Relaxed structures: P4/mmm TaRu(111) on Pnma HfSi(001)

3 cells of TaRu(111) on 2 of HfSi(001), with [1-21] along [010]; the film is strained by +3.1% and −3.3% in the plane and +0.4% along its normal. The learned potential PET-MAD placed the film on the substrate, for up to three pairs of terminations. DFT then relaxed up to 6 Å on each side of the interface, with the rest of the substrate held and the rest of the film rigid, and the same atoms of each slab alone.

The interface (20 Hf, 21 Ru, 20 Si and 21 Ta atoms), relaxed in r2SCAN+rVV10:
82
Lattice="-7.5217 0 0 -3.7609 -6.8534 0 0 0 38.4" pbc="T T F"
Si -8.462 -6.611 6.875
Si -4.702 -6.611 6.875
Hf -6.584 -4.811 6.982
Hf -2.823 -4.811 6.982
Si -8.462 -3.104 7.904
Si -4.701 -3.104 7.904
Hf -6.583 -1.168 8.121
Hf -2.822 -1.168 8.121
Hf -8.463 -5.623 9.461
Hf -4.702 -5.623 9.461
Si -6.582 -3.691 9.482
Si -2.821 -3.691 9.482
Hf -8.462 -2.209 10.711
Hf -4.701 -2.209 10.711
Si -6.582 -0.283 10.674
Si -2.821 -0.283 10.674
Hf -6.581 -4.629 12.033
Hf -2.821 -4.629 12.033
Si -8.462 -6.559 12.105
Si -4.701 -6.559 12.105
Si -8.462 -3.133 13.262
Si -4.701 -3.133 13.262
Hf -6.582 -1.202 13.334
Hf -2.821 -1.202 13.334
Hf -4.701 -5.651 14.654
Hf -8.452 -5.645 14.666
Si -6.576 -3.724 14.729
Si -2.818 -3.719 14.738
Hf -8.445 -2.184 15.903
Hf -4.706 -2.184 15.919
Si -6.57 -0.254 15.9
Si -2.814 -0.292 15.89
Hf -6.544 -4.655 17.265
Hf -2.829 -4.616 17.323
Si -8.402 -6.546 17.434
Si -4.723 -6.537 17.365
Si -8.39 -3.202 18.373
Si -4.805 -3.065 18.425
Hf -2.768 -1.377 18.497
Hf -6.582 -1.008 18.583
Ru -8.024 -6.68 20.141
Ru -4.181 -4.692 20.075
Ru -8.004 -2.117 20.422
Ta -9.223 -4.48 20.558
Ta -5.438 -6.712 20.808
Ta -5.368 -2.256 20.862
Ru -10.454 -6.742 21.883
Ru -6.724 -4.422 21.918
Ru -2.96 -2.16 21.933
Ta -4.16 -4.443 22.616
Ta -7.963 -6.72 22.667
Ta -7.96 -2.168 22.828
Ru -5.449 -6.701 23.619
Ru -9.221 -4.448 23.606
Ru -5.455 -2.133 23.653
Ta -10.45 -6.721 24.535
Ta -6.678 -4.474 24.534
Ta -2.942 -2.177 24.562
Ru -7.926 -6.756 25.435
Ru -4.166 -4.472 25.435
Ru -7.926 -2.188 25.435
Ta -5.377 -6.833 26.346
Ta -9.138 -4.549 26.346
Ta -5.377 -2.265 26.346
Ru -6.607 -4.584 27.311
Ru -2.846 -2.3 27.311
Ru -6.607 -0.015 27.311
Ta -4.096 -4.587 28.174
Ta -7.857 -2.303 28.174
Ta -4.096 -0.018 28.174
Ru -9.093 -4.597 29.038
Ru -5.332 -2.312 29.038
Ru -1.572 -0.028 29.038
Ta -6.585 -4.596 30.138
Ta -2.824 -2.311 30.138
Ta -6.585 -0.027 30.138
Ru -4.074 -4.595 30.771
Ru -7.835 -2.31 30.771
Ru -4.074 -0.026 30.771
Ta -9.085 -4.591 31.578
Ta -5.324 -2.307 31.578
Ta -1.563 -0.022 31.578

The strained slab of P4/mmm TaRu(111) alone (21 Ru and 21 Ta atoms), relaxed in r2SCAN+rVV10:
42
Lattice="-7.5217 0 0 -3.7609 -6.8534 0 0 0 25.6" pbc="T T F"
Ru -8.017 -6.613 7.175
Ru -4.256 -4.329 7.176
Ru -8.017 -2.045 7.177
Ta -5.454 -6.651 7.759
Ta -9.215 -4.367 7.759
Ta -5.454 -2.082 7.759
Ru -10.505 -6.643 8.753
Ru -6.744 -4.357 8.753
Ru -2.982 -2.074 8.753
Ta -7.961 -6.655 9.562
Ta -4.2 -4.371 9.563
Ta -7.961 -2.086 9.564
Ru -5.458 -6.652 10.484
Ru -9.218 -4.368 10.484
Ru -5.457 -2.083 10.484
Ta -10.431 -6.689 11.433
Ta -6.67 -4.405 11.433
Ta -2.909 -2.12 11.433
Ru -7.887 -6.716 12.315
Ru -4.126 -4.431 12.315
Ru -7.887 -2.147 12.315
Ta -5.337 -6.792 13.226
Ta -9.098 -4.508 13.226
Ta -5.337 -2.224 13.226
Ru -10.328 -6.827 14.191
Ru -6.567 -4.543 14.191
Ru -2.807 -2.259 14.191
Ta -7.818 -6.83 15.054
Ta -4.057 -4.546 15.054
Ta -7.818 -2.261 15.054
Ru -5.293 -6.84 15.918
Ru -9.054 -4.556 15.918
Ru -5.293 -2.272 15.918
Ta -10.306 -6.839 17.018
Ta -6.545 -4.555 17.018
Ta -2.784 -2.27 17.018
Ru -7.795 -6.838 17.651
Ru -4.034 -4.554 17.651
Ru -7.795 -2.269 17.651
Ta -5.285 -6.835 18.458
Ta -9.046 -4.55 18.458
Ta -5.285 -2.266 18.458

The interface (20 Hf, 21 Ru, 20 Si and 21 Ta atoms), relaxed in r2SCAN+rVV10:
82
Lattice="-7.5217 0 0 -3.7609 -6.8534 0 0 0 38.4" pbc="T T F"
Si -8.462 -6.611 6.886
Si -4.702 -6.611 6.886
Hf -6.584 -4.811 6.993
Hf -2.823 -4.811 6.993
Si -8.462 -3.104 7.916
Si -4.701 -3.104 7.916
Hf -6.583 -1.168 8.132
Hf -2.822 -1.168 8.132
Hf -8.463 -5.623 9.473
Hf -4.702 -5.623 9.473
Si -6.582 -3.691 9.493
Si -2.821 -3.691 9.493
Hf -8.462 -2.209 10.723
Hf -4.701 -2.209 10.723
Si -6.582 -0.283 10.685
Si -2.821 -0.283 10.685
Hf -6.581 -4.629 12.044
Hf -2.821 -4.629 12.044
Si -8.462 -6.559 12.117
Si -4.701 -6.559 12.117
Si -8.462 -3.133 13.273
Si -4.701 -3.133 13.273
Hf -6.582 -1.202 13.345
Hf -2.821 -1.202 13.345
Hf -8.476 -5.642 14.671
Hf -4.703 -5.641 14.671
Si -6.581 -3.724 14.736
Si -2.833 -3.727 14.772
Hf -8.47 -2.094 15.764
Si -2.872 -0.284 15.895
Hf -4.717 -2.248 16.013
Si -6.549 -0.267 15.955
Si -4.734 -6.554 17.324
Hf -6.575 -4.664 17.279
Hf -2.85 -4.656 17.401
Si -8.453 -6.613 17.473
Si -8.4 -3.075 18.011
Hf -2.7 -1.369 18.532
Si -4.761 -3.167 18.734
Hf -6.694 -1.168 18.702
Ta -5.07 -5.551 19.772
Ta -8.254 -6.671 20.182
Ta -8.255 -3.558 20.335
Ru -10.222 -5.242 20.552
Ru -5.765 -2.912 21.045
Ru -1.918 -0.903 21.112
Ta -3.275 -2.962 21.695
Ta -6.926 -0.653 21.771
Ta -6.863 -5.262 21.989
Ru -4.367 -0.753 22.844
Ru -4.431 -5.241 22.852
Ru -8.128 -2.861 22.933
Ta -9.374 -5.196 23.362
Ta -5.631 -2.915 23.687
Ta -1.917 -0.629 23.711
Ru -3.119 -2.973 24.546
Ru -6.878 -0.584 24.569
Ru -6.905 -5.126 24.658
Ta -4.384 -5.174 25.496
Ta -8.145 -2.889 25.496
Ta -4.384 -0.605 25.496
Ru -9.357 -5.097 26.407
Ru -5.596 -2.813 26.407
Ru -1.835 -0.528 26.407
Ta -6.829 -5.093 27.27
Ta -3.069 -2.809 27.27
Ta -6.829 -0.524 27.27
Ru -4.309 -5.077 28.244
Ru -8.07 -2.792 28.244
Ru -4.309 -0.508 28.244
Ta -9.319 -5.076 29.173
Ta -5.558 -2.791 29.173
Ta -1.797 -0.507 29.173
Ru -6.79 -5.072 29.908
Ru -3.029 -2.787 29.908
Ru -6.789 -0.503 29.908
Ta -4.304 -5.074 31
Ta -8.065 -2.789 31
Ta -4.304 -0.505 31
Ru -9.292 -5.068 31.588
Ru -5.531 -2.784 31.588
Ru -1.77 -0.499 31.588

The strained slab of P4/mmm TaRu(111) alone (21 Ru and 21 Ta atoms), relaxed in r2SCAN+rVV10:
42
Lattice="-7.5217 0 0 -3.7609 -6.8534 0 0 0 25.6" pbc="T T F"
Ta -4.506 -5.292 7.109
Ta -8.267 -3.009 7.11
Ta -4.506 -0.723 7.109
Ru -9.551 -5.303 7.922
Ru -5.789 -3.019 7.921
Ru -2.029 -0.734 7.921
Ta -7.032 -5.294 8.496
Ta -3.271 -3.009 8.498
Ta -7.032 -0.725 8.495
Ru -4.533 -5.309 9.619
Ru -8.294 -3.024 9.619
Ru -4.534 -0.74 9.618
Ta -9.538 -5.295 10.546
Ta -5.775 -3.011 10.544
Ta -2.014 -0.724 10.543
Ru -7.017 -5.285 11.329
Ru -3.254 -2.995 11.333
Ru -7.016 -0.719 11.327
Ta -4.455 -5.153 12.37
Ta -8.216 -2.868 12.37
Ta -4.455 -0.584 12.37
Ru -9.427 -5.076 13.281
Ru -5.667 -2.792 13.281
Ru -1.906 -0.507 13.281
Ta -6.9 -5.072 14.145
Ta -3.14 -2.788 14.145
Ta -6.9 -0.503 14.145
Ru -4.38 -5.056 15.118
Ru -8.141 -2.771 15.118
Ru -4.38 -0.487 15.118
Ta -9.39 -5.055 16.047
Ta -5.629 -2.77 16.047
Ta -1.868 -0.486 16.047
Ru -6.861 -5.051 16.782
Ru -3.1 -2.766 16.782
Ru -6.86 -0.482 16.782
Ta -4.375 -5.053 17.874
Ta -8.136 -2.768 17.874
Ta -4.375 -0.484 17.874
Ru -9.363 -5.047 18.462
Ru -5.602 -2.763 18.462
Ru -1.841 -0.478 18.462
